Relaxed point defects in Sn2O3 (R-3)

Each is one defect in a periodic cell, named by the atoms that it adds and removes. Nearby atoms may have rearranged, and its site needn't be the most stable one. Unless it was free, the lattice is the bulk crystal's, which may come from another functional.

Ta in place of one Sn atom (O36Sn23Ta, charge +1), loosely relaxed in r2SCAN+rVV10:
60
Lattice="5.314 -9.2041 0 -2.657 -7.6701 6.8674 -7.971 -1.534 -6.8674" pbc="T T T"
O -6.385 -4.311 -5.697
Sn -5.332 -6.063 -4.653
Ta -2.191 -11.76 -4.649
O -2.928 -10.53 -3.657
Sn -5.234 -9.187 -2.297
Sn -2.713 -4.594 -2.267
Sn -0.035 -9.096 -2.213
Sn -2.704 -13.651 -2.147
O -4.511 -13.804 -1.15
O -7.047 -12.207 -1.163
O 3.501 -9.203 -1.162
O -7.205 -9.111 -1.164
O -9.75 -7.65 -1.159
O -4.394 -7.553 -1.151
O -7.121 -6.087 -1.228
O 0.832 -4.613 -1.216
O -4.551 -4.532 -1.161
O -1.796 -2.932 -1.198
O -1.752 -12.137 -1.107
O -4.414 -10.755 -1.093
O 0.855 -10.756 -1.149
O -1.852 -9.132 -1.078
O 0.997 -7.607 -1.054
O -1.727 -6.149 -1.139
Sn -7.944 -10.704 -0.168
Sn -0.031 -3.1 -0.232
Sn -5.492 -15.378 -0.066
Sn 2.591 -10.654 -0.082
Sn -8.043 -7.592 -0.074
Sn -5.353 -6.086 -0.073
Sn -5.319 -12.256 -0.007
Sn -0.017 -12.222 0.024
Sn -2.678 -10.66 0.029
Sn -2.668 -7.594 0.007
Sn 2.809 -7.553 0.015
Sn 0.032 -6.131 -0.024
O -3.687 -15.386 1.033
O -6.32 -7.542 1.034
O -0.795 -4.528 1.018
O -0.86 -13.784 1.07
O -6.179 -13.746 1.089
O -3.589 -12.183 1.105
O 1.759 -12.149 1.08
O -6.299 -10.766 1.071
O 4.407 -10.807 1.089
O -0.93 -10.737 1.116
O -3.514 -9.129 1.122
O 1.909 -9.137 1.101
O -0.935 -7.531 1.138
O -3.624 -6.115 1.077
O 1.729 -6.068 1.115
O -8.843 -9.278 1.176
Sn -2.708 -13.835 2.182
Sn -5.378 -9.146 2.167
Sn 0.053 -9.143 2.204
Sn -2.623 -4.567 2.165
Sn -0.033 -12.165 4.426
Sn -2.707 -7.635 4.53
O 0.869 -13.719 5.412
O -1.749 -9.245 5.659

Ta in place of one Sn atom (O36Sn23Ta, charge -1), loosely relaxed in r2SCAN+rVV10:
60
Lattice="5.314 -9.2041 0 -2.657 -7.6701 6.8674 -7.971 -1.534 -6.8674" pbc="T T T"
O -3.581 -9.116 -5.762
O -6.243 -4.53 -5.764
Sn -5.292 -6.111 -4.658
Sn -2.674 -10.729 -4.644
Sn 0.141 -9.269 -2.37
Sn -5.385 -9.126 -2.262
Sn -2.665 -13.721 -2.181
Sn -2.69 -4.598 -2.211
O -1.68 -9.633 -1.523
O -4.517 -7.511 -1.27
O -4.554 -13.763 -1.164
O -7.025 -12.186 -1.127
O 0.953 -10.826 -1.124
O -4.357 -10.678 -1.065
O -7.208 -9.176 -1.138
O 3.462 -9.197 -1.123
O -9.712 -7.602 -1.107
O 0.909 -7.628 -1.096
O -1.734 -6.168 -1.113
O -7.111 -6.138 -1.083
O -4.552 -4.556 -1.133
O 0.814 -4.594 -1.123
O -1.744 -3.012 -1.111
O -1.828 -12.199 -0.991
Sn -5.321 -15.311 -0.023
Sn -5.285 -12.224 0.012
Sn -0.047 -12.236 0.002
Sn -7.99 -10.73 -0.023
Sn 2.652 -10.738 0.008
Ta -2.659 -10.478 -0.009
Sn -2.667 -7.719 -0.025
Sn 2.652 -7.656 -0.011
Sn -7.977 -7.648 0.031
Sn -5.333 -6.122 -0.016
Sn -0.003 -6.136 0.009
Sn -0.007 -3.069 -0.007
O -3.51 -12.214 0.999
O -3.603 -15.372 1.121
O -6.108 -13.779 1.112
O 1.7 -12.19 1.133
O -6.293 -10.817 1.122
O 4.39 -10.793 1.105
O -0.968 -10.681 1.057
O -8.793 -9.203 1.124
O 1.877 -9.192 1.137
O -6.216 -7.633 1.092
O -3.592 -6.172 1.075
O 1.774 -6.145 1.087
O -0.814 -4.584 1.125
O -0.785 -13.786 1.155
O -0.816 -7.52 1.26
O -3.62 -9.654 1.515
Sn -2.668 -13.744 2.191
Sn -2.676 -4.623 2.204
Sn 0.048 -9.147 2.257
Sn -5.432 -9.299 2.364
Sn -0.007 -12.239 4.636
Sn -2.675 -7.642 4.638
O 0.919 -13.856 5.72
O -1.753 -9.26 5.729

Ta in place of one Sn atom (O36Sn23Ta, charge -3), loosely relaxed in r2SCAN+rVV10:
60
Lattice="5.314 -9.2041 0 -2.657 -7.6701 6.8674 -7.971 -1.534 -6.8674" pbc="T T T"
O -3.606 -9.255 -5.734
O -6.317 -4.518 -5.61
O -3.806 -6.513 -5.309
Sn -2.737 -10.806 -4.608
Sn -5.64 -6.315 -4.431
Sn -2.393 -4.69 -2.482
Sn -0.024 -9.154 -2.317
Sn -2.958 -13.868 -2.216
Sn -5.404 -9.311 -2.077
O -4.243 -4.919 -1.65
O -2.092 -12.058 -1.412
O 1.024 -10.743 -1.371
O -1.909 -9.216 -1.252
O -1.656 -6.306 -1.259
O 3.535 -9.173 -1.173
O 0.963 -7.629 -1.179
O -1.629 -3.014 -1.213
O -4.471 -7.678 -1.108
O -7.14 -6.122 -1.077
O 0.883 -4.598 -1.086
O -4.414 -16.737 -0.998
O -4.595 -13.808 -0.962
O -7.259 -9.17 -1.042
O -7.042 -12.191 -0.803
O -4.477 -10.706 -0.803
Sn 0.036 -12.367 -0.305
Sn 2.678 -10.765 -0.155
Ta -2.654 -10.797 -0.084
Sn -2.682 -7.69 -0.101
Sn -0.005 -6.17 -0.073
Sn -5.294 -5.982 -0.133
Sn 2.667 -7.696 -0.015
Sn 0.023 -3.072 0.008
Sn -7.985 -7.595 0.1
Sn -5.37 -15.285 0.205
Sn -7.986 -10.689 0.187
Sn -5.357 -12.29 0.71
O -0.808 -10.617 0.742
O 1.822 -12.211 0.993
O 1.859 -9.265 1.027
O -0.94 -7.633 1.025
O -3.531 -6.169 0.971
O 4.361 -10.803 1.065
O -3.365 -9.207 1.106
O -6.184 -7.531 1.053
O 1.62 -6.341 1.138
O -0.828 -4.644 1.055
O -2.965 -12.108 1.226
O -8.885 -9.128 1.19
O -3.592 -15.371 1.265
O -0.694 -13.994 1.426
O -6.415 -10.453 1.456
Sn -0.003 -9.26 2.072
Sn -2.699 -4.582 2.125
Sn -5.212 -8.957 2.263
Sn -2.463 -13.861 2.405
Sn -2.539 -7.596 4.709
Sn 0.149 -12.126 4.8
O 0.92 -13.838 5.84
O -1.691 -9.24 5.814

Ta in place of one Sn atom (O36Sn23Ta, charge -2, atomic moments summing to 0.5 μB), loosely relaxed in r2SCAN+rVV10:
60
Lattice="5.314 -9.2041 0 -2.657 -7.6701 6.8674 -7.971 -1.534 -6.8674" pbc="T T T"
O -3.613 -9.269 -5.765
O -6.317 -4.546 -5.638
O -3.8 -6.517 -5.382
Sn -2.761 -10.816 -4.615
Sn -5.622 -6.324 -4.477
Sn -0.016 -9.194 -2.352
Sn -2.573 -4.605 -2.437
Sn -2.866 -13.859 -2.175
Sn -5.4 -9.329 -2.109
O 0.988 -10.83 -1.333
O -4.492 -4.641 -1.281
O -1.788 -12.129 -1.238
O -1.86 -9.224 -1.213
O 3.511 -9.189 -1.205
O 0.936 -7.645 -1.205
O -1.742 -6.235 -1.247
O -1.65 -3.023 -1.233
O -4.442 -7.676 -1.132
O -7.128 -6.191 -1.079
O 0.875 -4.599 -1.127
O -4.41 -16.772 -1.012
O -4.538 -13.819 -0.962
O -7.211 -9.179 -1.007
O -4.367 -10.775 -0.904
O -7.026 -12.201 -0.825
Sn 0.031 -12.272 -0.17
Sn 2.683 -10.762 -0.159
Sn -2.663 -7.684 -0.09
Sn 2.658 -7.69 -0.053
Sn -0.02 -6.163 -0.123
Sn -5.32 -6.11 -0.083
Ta -2.648 -10.764 -0.047
Sn 0.026 -3.08 -0.019
Sn -8.007 -7.63 0.12
Sn -5.362 -15.309 0.163
Sn -7.978 -10.711 0.18
Sn -5.357 -12.329 0.704
O -0.766 -10.63 0.837
O 1.781 -12.228 0.97
O 1.864 -9.261 1.006
O -0.934 -7.615 1.017
O -3.562 -6.205 1.029
O -0.839 -4.643 1.028
O -0.728 -13.756 1.063
O 4.347 -10.835 1.059
O -3.362 -9.221 1.094
O 1.611 -6.33 1.094
O -2.967 -12.072 1.249
O -8.894 -9.16 1.197
O -6.221 -7.506 1.151
O -3.591 -15.366 1.254
O -6.396 -10.456 1.43
Sn 0.045 -9.198 2.105
Sn -2.671 -4.6 2.129
Sn -5.227 -8.999 2.318
Sn -2.481 -13.827 2.392
Sn -2.547 -7.614 4.684
Sn 0.148 -12.127 4.764
O 0.931 -13.849 5.792
O -1.691 -9.241 5.805

Ta in place of one Sn atom (O36Sn23Ta, atomic moments summing to 0.6 μB), loosely relaxed in r2SCAN+rVV10:
60
Lattice="5.314 -9.2041 0 -2.657 -7.6701 6.8674 -7.971 -1.534 -6.8674" pbc="T T T"
O -6.237 -4.537 -5.76
O -3.584 -9.137 -5.74
Sn -2.653 -10.742 -4.644
Sn -5.319 -6.134 -4.638
Sn -0.005 -9.162 -2.264
Sn -2.622 -4.606 -2.284
Sn -2.685 -13.811 -2.24
Sn -5.339 -9.185 -2.23
O -4.484 -4.634 -1.168
O -4.505 -13.787 -1.109
O -7.054 -12.201 -1.13
O -1.795 -12.155 -1.123
O -4.374 -10.785 -1.112
O 0.905 -10.756 -1.133
O -7.18 -9.19 -1.133
O -1.877 -9.242 -1.102
O 3.468 -9.186 -1.124
O -9.714 -7.604 -1.106
O -4.4 -7.629 -1.109
O 0.925 -7.605 -1.123
O -7.07 -6.193 -1.131
O -1.734 -6.218 -1.134
O 0.798 -4.595 -1.132
O -1.74 -3.011 -1.12
Sn -5.322 -15.333 0.005
Sn -5.332 -12.262 -0.002
Sn 0.03 -12.295 -0.028
Sn -7.985 -10.728 -0.013
Ta -2.65 -10.745 -0.015
Sn 2.653 -10.729 -0.018
Sn -7.977 -7.66 0.01
Sn -2.67 -7.659 0
Sn 2.655 -7.662 0.003
Sn -5.324 -6.131 -0.004
Sn -0.004 -6.135 -0.011
Sn -0.007 -3.063 -0.008
O -3.588 -15.384 1.118
O -6.119 -13.792 1.131
O -0.84 -13.806 1.121
O 1.759 -12.195 1.135
O -3.551 -12.149 1.084
O -6.241 -10.781 1.101
O -0.994 -10.78 1.069
O 4.394 -10.783 1.101
O -8.783 -9.201 1.123
O -3.485 -9.248 1.071
O 1.841 -9.199 1.123
O -6.232 -7.622 1.115
O -0.927 -7.629 1.102
O -3.58 -6.2 1.126
O 1.725 -6.189 1.112
O -0.808 -4.606 1.115
Sn -5.313 -9.216 2.24
Sn 0.009 -9.212 2.223
Sn -2.636 -4.603 2.23
Sn -2.664 -13.825 2.273
Sn -0.024 -12.261 4.629
Sn -2.671 -7.648 4.638
O -1.747 -9.254 5.737
O 0.913 -13.848 5.753

Ta in place of one Sn atom (O36Sn23Ta, charge +2, atomic moments summing to 0.7 μB), loosely relaxed in r2SCAN+rVV10:
60
Lattice="5.314 -9.2041 0 -2.657 -7.6701 6.8674 -7.971 -1.534 -6.8674" pbc="T T T"
O -6.382 -4.321 -5.698
Sn -5.333 -6.092 -4.681
Ta -2.19 -11.756 -4.629
O -2.937 -10.52 -3.656
Sn -5.23 -9.177 -2.286
Sn -2.743 -4.577 -2.263
Sn -0.105 -9.158 -2.241
Sn -2.648 -13.633 -2.147
O -4.493 -13.751 -1.191
O 0.924 -7.59 -1.152
O -7.136 -6.084 -1.198
O 0.84 -4.605 -1.224
O -1.792 -2.92 -1.189
O -7.054 -12.228 -1.144
O -1.748 -12.119 -1.08
O -4.415 -10.735 -1.071
O 0.86 -10.743 -1.12
O 3.545 -9.181 -1.111
O -7.221 -9.112 -1.15
O -1.873 -9.134 -1.063
O -9.781 -7.672 -1.094
O -4.41 -7.547 -1.134
O -1.763 -6.136 -1.139
O -4.569 -4.523 -1.147
Sn -7.945 -10.707 -0.153
Sn -0.028 -3.095 -0.223
Sn -5.397 -15.297 -0.143
Sn 2.599 -10.662 -0.059
Sn 2.689 -7.575 -0.115
Sn -5.358 -6.077 -0.051
Sn -0.007 -6.125 -0.056
Sn -5.313 -12.225 0.006
Sn -0.015 -12.214 0.049
Sn -8.033 -7.605 -0.035
Sn -2.687 -7.592 0.016
Sn -2.682 -10.655 0.062
O -3.696 -15.383 1.046
O -6.175 -13.788 1.048
O 1.76 -6.101 1.033
O -0.777 -4.534 1.022
O -0.861 -13.775 1.096
O -3.596 -12.188 1.126
O 1.762 -12.142 1.106
O -6.307 -10.774 1.093
O 4.411 -10.811 1.103
O -0.93 -10.732 1.15
O 1.913 -9.102 1.073
O -6.318 -7.536 1.065
O -0.93 -7.527 1.127
O -3.625 -6.109 1.091
O -8.837 -9.281 1.192
O -3.511 -9.122 1.152
Sn -2.701 -13.826 2.208
Sn -5.374 -9.144 2.194
Sn 0.054 -9.119 2.203
Sn -2.615 -4.569 2.17
Sn -0.026 -12.172 4.469
Sn -2.682 -7.647 4.53
O 0.903 -13.797 5.481
O -1.743 -9.248 5.661

Ta in place of one Sn atom (O36Sn23Ta, charge +1), relaxed in HSE06:
60
Lattice="5.314 -9.2041 0 -2.657 -7.6701 6.8674 -7.971 -1.534 -6.8674" pbc="T T T"
O -3.578 -9.141 -5.751
O -6.225 -4.541 -5.767
Sn -2.641 -10.747 -4.671
Sn -5.314 -6.145 -4.669
Sn -2.68 -13.812 -2.212
Sn -5.334 -9.18 -2.216
Sn 0.009 -9.196 -2.206
Sn -2.661 -4.585 -2.208
O -4.491 -13.788 -1.087
O -7.034 -12.198 -1.119
O -1.768 -12.157 -1.078
O -4.325 -10.8 -1.09
O 0.903 -10.795 -1.093
O -1.885 -9.259 -1.091
O -7.16 -9.193 -1.122
O 3.453 -9.2 -1.113
O -9.707 -7.602 -1.102
O -4.39 -7.631 -1.088
O 0.922 -7.616 -1.112
O -7.052 -6.194 -1.121
O -1.737 -6.213 -1.131
O -4.52 -4.598 -1.121
O 0.802 -4.596 -1.123
O -1.745 -3.009 -1.097
Sn -5.317 -15.341 0.006
Sn -5.328 -12.276 0.006
Sn 0.017 -12.277 0.006
Sn -7.977 -10.733 -0.016
Ta -2.659 -10.738 -0.003
Sn 2.66 -10.733 0.006
Sn -7.972 -7.666 -0.002
Sn -2.656 -7.652 0.002
Sn 2.659 -7.667 0.002
Sn -5.321 -6.135 -0.009
Sn 0.001 -6.134 -0.017
Sn 0.002 -3.066 -0.002
O -3.573 -15.391 1.105
O -6.104 -13.8 1.128
O -0.822 -13.795 1.093
O 1.727 -12.199 1.126
O -3.545 -12.145 1.096
O -6.218 -10.779 1.077
O -0.986 -10.792 1.082
O 4.395 -10.798 1.105
O -3.434 -9.262 1.091
O -8.764 -9.205 1.11
O 1.843 -9.204 1.114
O -6.234 -7.601 1.111
O -0.924 -7.624 1.088
O -3.588 -6.199 1.105
O 1.726 -6.198 1.1
O -0.809 -4.61 1.1
Sn -2.642 -13.829 2.211
Sn -5.326 -9.202 2.206
Sn 0.019 -9.195 2.209
Sn -2.637 -4.608 2.205
Sn -0.01 -12.263 4.662
Sn -2.674 -7.656 4.667
O -1.74 -9.263 5.748
O 0.921 -13.856 5.764

Ta in place of one Sn atom (O36Sn23Ta, charge -1), relaxed in HSE06:
60
Lattice="5.314 -9.2041 0 -2.657 -7.6701 6.8674 -7.971 -1.534 -6.8674" pbc="T T T"
O -3.582 -9.115 -5.773
O -6.241 -4.528 -5.778
Sn -2.675 -10.731 -4.662
Sn -5.289 -6.111 -4.677
Sn 0.122 -9.271 -2.345
Sn -2.661 -13.717 -2.164
Sn -5.376 -9.114 -2.24
Sn -2.694 -4.603 -2.188
O -1.687 -9.64 -1.502
O -4.551 -13.765 -1.156
O -4.516 -7.505 -1.246
O -7.021 -12.181 -1.122
O 0.95 -10.826 -1.117
O -4.354 -10.675 -1.053
O -7.201 -9.173 -1.128
O 3.463 -9.2 -1.116
O -9.71 -7.598 -1.099
O 0.916 -7.62 -1.095
O -1.738 -6.182 -1.097
O -7.11 -6.139 -1.076
O -4.55 -4.557 -1.117
O 0.811 -4.593 -1.118
O -1.745 -3.015 -1.103
O -1.82 -12.197 -0.987
Sn -5.321 -15.31 -0.024
Sn -5.281 -12.227 0.007
Sn -0.046 -12.233 0.001
Sn -7.987 -10.726 -0.028
Sn 2.649 -10.739 0.004
Ta -2.663 -10.477 0.001
Sn -2.669 -7.707 -0.009
Sn 2.654 -7.657 -0.016
Sn -7.976 -7.649 0.029
Sn -5.338 -6.117 -0.009
Sn 0.003 -6.137 0.006
Sn -0.007 -3.068 -0.009
O -3.514 -12.22 0.993
O -3.605 -15.375 1.109
O -6.108 -13.779 1.099
O -0.788 -13.781 1.146
O 1.699 -12.187 1.125
O -6.294 -10.826 1.108
O 4.386 -10.794 1.091
O -0.975 -10.685 1.054
O -8.794 -9.203 1.111
O 1.873 -9.192 1.119
O -6.224 -7.623 1.089
O -3.594 -6.174 1.072
O 1.778 -6.146 1.075
O -0.811 -4.585 1.108
O -0.808 -7.52 1.245
O -3.622 -9.676 1.523
Sn -2.672 -13.746 2.171
Sn 0.048 -9.144 2.24
Sn -2.67 -4.618 2.183
Sn -5.435 -9.31 2.342
Sn -0.005 -12.236 4.654
Sn -2.674 -7.638 4.654
O 0.922 -13.857 5.724
O -1.751 -9.26 5.736

Ta in place of one Sn atom (O36Sn23Ta, charge -3), loosely relaxed in HSE06:
60
Lattice="5.314 -9.2041 0 -2.657 -7.6701 6.8674 -7.971 -1.534 -6.8674" pbc="T T T"
O -3.605 -9.259 -5.747
O -6.322 -4.516 -5.617
O -3.802 -6.532 -5.348
Sn -2.735 -10.801 -4.618
Sn -5.614 -6.324 -4.461
Sn -2.425 -4.694 -2.445
Sn -0.022 -9.149 -2.306
Sn -2.982 -13.852 -2.202
Sn -5.401 -9.304 -2.067
O -4.24 -4.959 -1.615
O -2.131 -12.023 -1.434
O 1.035 -10.722 -1.353
O -1.906 -9.209 -1.241
O 3.536 -9.174 -1.166
O 0.96 -7.628 -1.175
O -1.651 -6.301 -1.248
O -1.63 -3.011 -1.2
O -4.469 -7.684 -1.094
O -7.134 -6.105 -1.067
O 0.889 -4.599 -1.073
O -4.41 -16.747 -1.01
O -4.606 -13.824 -0.952
O -7.258 -9.172 -1.041
O -7.049 -12.189 -0.782
O -4.474 -10.693 -0.802
Sn 0.041 -12.333 -0.291
Ta -2.66 -10.793 -0.087
Sn 2.688 -10.758 -0.145
Sn -2.679 -7.688 -0.098
Sn -0.002 -6.168 -0.072
Sn -5.292 -5.995 -0.123
Sn 2.665 -7.696 -0.02
Sn 0.022 -3.075 0.011
Sn -7.982 -7.597 0.087
Sn -5.366 -15.302 0.193
Sn -7.995 -10.684 0.188
Sn -5.366 -12.282 0.716
O -0.82 -10.601 0.75
O 1.836 -12.21 0.989
O 1.862 -9.257 1.023
O -0.938 -7.626 1.021
O -6.192 -7.55 1.044
O -3.526 -6.168 0.967
O -0.825 -4.644 1.05
O 4.367 -10.803 1.065
O -3.369 -9.206 1.095
O 1.623 -6.343 1.131
O -3.592 -15.382 1.246
O -2.929 -12.113 1.203
O -8.893 -9.123 1.175
O -0.677 -14.052 1.444
O -6.437 -10.44 1.451
Sn -0.001 -9.249 2.062
Sn -2.697 -4.582 2.117
Sn -5.226 -8.963 2.252
Sn -2.445 -13.87 2.372
Sn -2.545 -7.605 4.711
Sn 0.155 -12.118 4.819
O 0.918 -13.845 5.836
O -1.695 -9.243 5.819

Ta in place of one Sn atom (O36Sn23Ta, atomic moments summing to 0.8 μB), loosely relaxed in HSE06:
60
Lattice="5.314 -9.2041 0 -2.657 -7.6701 6.8674 -7.971 -1.534 -6.8674" pbc="T T T"
O -3.574 -9.121 -5.751
O -6.239 -4.538 -5.757
Sn -2.653 -10.739 -4.67
Sn -5.301 -6.14 -4.675
Sn -2.655 -13.78 -2.206
Sn -5.346 -9.192 -2.208
Sn 0.001 -9.197 -2.202
Sn -2.652 -4.61 -2.202
O -4.492 -13.775 -1.101
O -7.063 -12.207 -1.107
O -1.714 -12.215 -1.08
O -4.428 -10.763 -1.12
O 0.934 -10.79 -1.122
O -7.19 -9.192 -1.115
O -1.889 -9.249 -1.104
O 3.473 -9.188 -1.112
O -9.712 -7.592 -1.101
O -4.391 -7.609 -1.104
O 0.928 -7.618 -1.107
O -7.053 -6.187 -1.119
O -1.74 -6.23 -1.112
O -4.49 -4.614 -1.118
O 0.793 -4.606 -1.12
O -1.732 -3.014 -1.106
Sn -5.317 -15.317 -0.004
Sn 0.036 -12.286 0.003
Sn -5.32 -12.242 -0.015
Sn -7.985 -10.73 -0.002
Ta -2.637 -10.746 -0.011
Sn 2.667 -10.731 -0.011
Sn -7.978 -7.658 0
Sn -2.676 -7.678 0.025
Sn 2.665 -7.663 0.005
Sn -5.317 -6.138 -0.006
Sn -0.008 -6.147 -0.008
Sn 0.001 -3.073 0
O -3.579 -15.378 1.1
O -6.106 -13.782 1.11
O -0.8 -13.818 1.122
O 1.764 -12.205 1.118
O -3.555 -12.145 1.099
O -6.25 -10.792 1.105
O -0.915 -10.807 1.072
O 4.398 -10.792 1.097
O -8.785 -9.195 1.113
O -3.506 -9.204 1.117
O 1.858 -9.205 1.109
O -6.249 -7.597 1.11
O -0.921 -7.637 1.097
O -3.584 -6.189 1.114
O 1.729 -6.191 1.095
O -0.805 -4.615 1.106
Sn -2.64 -13.809 2.199
Sn -5.315 -9.198 2.203
Sn 0.018 -9.233 2.199
Sn -2.635 -4.609 2.207
Sn -0.019 -12.255 4.667
Sn -2.661 -7.651 4.666
O 0.918 -13.854 5.756
O -1.744 -9.267 5.75

Ta in place of one Sn atom (O36Sn23Ta, charge -2, atomic moments summing to 0.5 μB), loosely relaxed in HSE06:
60
Lattice="5.314 -9.2041 0 -2.657 -7.6701 6.8674 -7.971 -1.534 -6.8674" pbc="T T T"
O -3.616 -9.275 -5.781
O -6.318 -4.54 -5.649
O -3.798 -6.526 -5.422
Sn -2.758 -10.817 -4.64
Sn -5.603 -6.324 -4.512
Sn -2.566 -4.603 -2.433
Sn -0.025 -9.201 -2.323
Sn -2.872 -13.847 -2.143
Sn -5.392 -9.318 -2.093
O 0.98 -10.837 -1.309
O -4.505 -4.631 -1.259
O -1.775 -12.115 -1.216
O -1.864 -9.221 -1.195
O 3.501 -9.195 -1.205
O 0.929 -7.648 -1.198
O -1.743 -6.234 -1.231
O -1.645 -3.019 -1.229
O -4.447 -7.664 -1.114
O -7.128 -6.189 -1.078
O 0.879 -4.603 -1.119
O -4.405 -16.781 -1.019
O -4.543 -13.837 -0.95
O -7.209 -9.178 -1.009
O -4.341 -10.768 -0.911
O -7.025 -12.202 -0.808
Sn 0.029 -12.278 -0.152
Sn 2.684 -10.765 -0.159
Sn -2.667 -7.68 -0.084
Sn 2.656 -7.694 -0.062
Sn -0.019 -6.163 -0.124
Sn -5.326 -6.093 -0.077
Ta -2.65 -10.762 -0.03
Sn 0.027 -3.083 -0.024
Sn -8.003 -7.629 0.112
Sn -5.361 -15.327 0.151
Sn -7.98 -10.708 0.171
Sn -5.362 -12.33 0.716
O -0.761 -10.637 0.847
O 1.78 -12.225 0.966
O 4.35 -10.836 1.044
O 1.869 -9.259 0.995
O -0.933 -7.61 1.012
O -3.566 -6.204 1.026
O -0.83 -4.642 1.02
O -0.731 -13.752 1.063
O -3.356 -9.22 1.092
O -6.223 -7.505 1.14
O 1.616 -6.331 1.081
O -3.603 -15.385 1.244
O -8.896 -9.16 1.177
O -2.941 -12.058 1.258
O -6.408 -10.444 1.417
Sn 0.052 -9.195 2.087
Sn -2.667 -4.6 2.104
Sn -5.247 -9.001 2.304
Sn -2.51 -13.828 2.401
Sn -2.554 -7.622 4.693
Sn 0.156 -12.124 4.785
O 0.93 -13.862 5.784
O -1.689 -9.247 5.803

Te in place of one Sn atom (O36Sn23Te, charge +2), loosely relaxed in r2SCAN+rVV10:
60
Lattice="5.314 -9.2041 0 -2.657 -7.6701 6.8674 -7.971 -1.534 -6.8674" pbc="T T T"
O -6.241 -4.518 -5.756
O -3.492 -9.273 -5.68
Te -2.635 -10.749 -4.825
Sn -5.301 -6.148 -4.648
Sn -2.637 -13.744 -2.234
Sn -5.312 -9.19 -2.194
Sn -0.07 -9.2 -2.229
Sn -2.674 -4.592 -2.213
O -7.042 -6.157 -1.152
O -4.481 -13.79 -1.142
O -7.029 -12.259 -1.133
O -1.732 -12.176 -1.116
O -4.392 -10.797 -1.113
O 0.894 -10.783 -1.134
O -7.207 -9.2 -1.098
O -1.89 -9.193 -1.123
O 3.504 -9.205 -1.084
O -9.719 -7.653 -1.078
O -4.41 -7.608 -1.093
O 0.895 -7.633 -1.134
O -1.752 -6.181 -1.099
O -4.502 -4.582 -1.107
O 0.834 -4.633 -1.145
O -1.706 -2.968 -1.076
Sn -7.952 -10.789 -0.061
Sn -5.275 -15.314 -0.044
Sn -5.298 -12.273 0.011
Sn -0.007 -12.262 0.016
Sn -2.661 -10.726 0.031
Sn 2.614 -10.731 -0.041
Sn -2.668 -7.663 0.023
Sn 2.616 -7.688 -0.035
Sn -7.95 -7.619 -0.05
Sn -5.31 -6.118 0.01
Sn -0.011 -6.146 -0.001
Sn 0.039 -3.106 -0.047
O -3.591 -15.43 1.115
O -6.113 -13.845 1.108
O -0.818 -13.8 1.125
O -3.578 -12.217 1.135
O 1.763 -12.187 1.12
O -6.269 -10.793 1.101
O -0.914 -10.782 1.127
O -3.476 -9.2 1.145
O 1.898 -9.209 1.138
O -6.271 -7.611 1.11
O -0.915 -7.612 1.127
O -3.586 -6.187 1.135
O 1.759 -6.215 1.096
O -0.776 -4.574 1.121
O 4.474 -10.67 1.159
O -8.918 -9.22 1.169
Sn -2.646 -13.817 2.243
Sn -5.316 -9.207 2.231
Sn 0.013 -9.207 2.24
Sn -2.638 -4.607 2.226
Sn 0.021 -12.315 4.618
Sn -2.669 -7.663 4.599
O 0.958 -13.934 5.777
O -1.747 -9.241 5.768

Te in place of one Sn atom (O36Sn23Te), loosely relaxed in r2SCAN+rVV10:
60
Lattice="5.314 -9.2041 0 -2.657 -7.6701 6.8674 -7.971 -1.534 -6.8674" pbc="T T T"
O -6.194 -4.56 -5.74
O -3.63 -9.247 -5.646
Sn -5.29 -6.151 -4.633
Te -3.294 -10.821 -4.415
Sn -5.312 -9.179 -2.255
Sn -0.025 -9.179 -2.303
Sn -2.681 -13.801 -2.217
Sn -2.629 -4.567 -2.25
O -1.744 -12.204 -1.152
O 0.909 -10.805 -1.201
O -7.103 -9.206 -1.172
O -1.858 -9.201 -1.176
O -4.349 -7.583 -1.165
O 0.918 -7.581 -1.156
O -1.717 -6.173 -1.151
O -4.491 -4.572 -1.182
O -4.505 -13.85 -1.111
O -7.034 -12.23 -1.079
O -4.384 -10.812 -1.144
O 3.483 -9.191 -1.107
O -9.693 -7.648 -1.051
O -7.056 -6.188 -1.141
O 0.841 -4.585 -1.131
O -1.675 -2.983 -1.103
Sn 2.623 -10.741 -0.073
Sn -5.284 -6.114 -0.065
Sn -5.283 -12.303 0.001
Sn -0.006 -12.261 -0.049
Sn -7.91 -10.713 0.046
Sn -2.66 -10.727 -0.023
Sn -7.911 -7.696 0.036
Sn -2.638 -7.661 -0.034
Sn 2.615 -7.676 -0.014
Sn 0.003 -6.113 -0.022
Sn 0.067 -3.047 0.007
Sn -5.265 -15.391 0.061
O 1.781 -9.225 1.039
O -3.529 -15.391 1.132
O -0.778 -13.796 1.076
O -3.534 -12.23 1.095
O 1.738 -12.203 1.07
O -6.143 -10.839 1.128
O -0.914 -10.785 1.075
O 4.361 -10.753 1.125
O -3.439 -9.191 1.102
O -6.135 -7.567 1.092
O -0.91 -7.599 1.091
O -3.54 -6.155 1.054
O 1.73 -6.198 1.115
O -0.785 -4.568 1.109
O -6.087 -13.856 1.151
O -8.512 -9.203 1.179
Sn -2.591 -13.804 2.214
Sn -5.293 -9.194 2.206
Sn -0.007 -9.209 2.202
Sn -2.648 -4.595 2.188
Sn 0.046 -12.276 4.68
Sn -2.63 -7.661 4.672
O 0.971 -13.904 5.818
O -1.702 -9.242 5.778
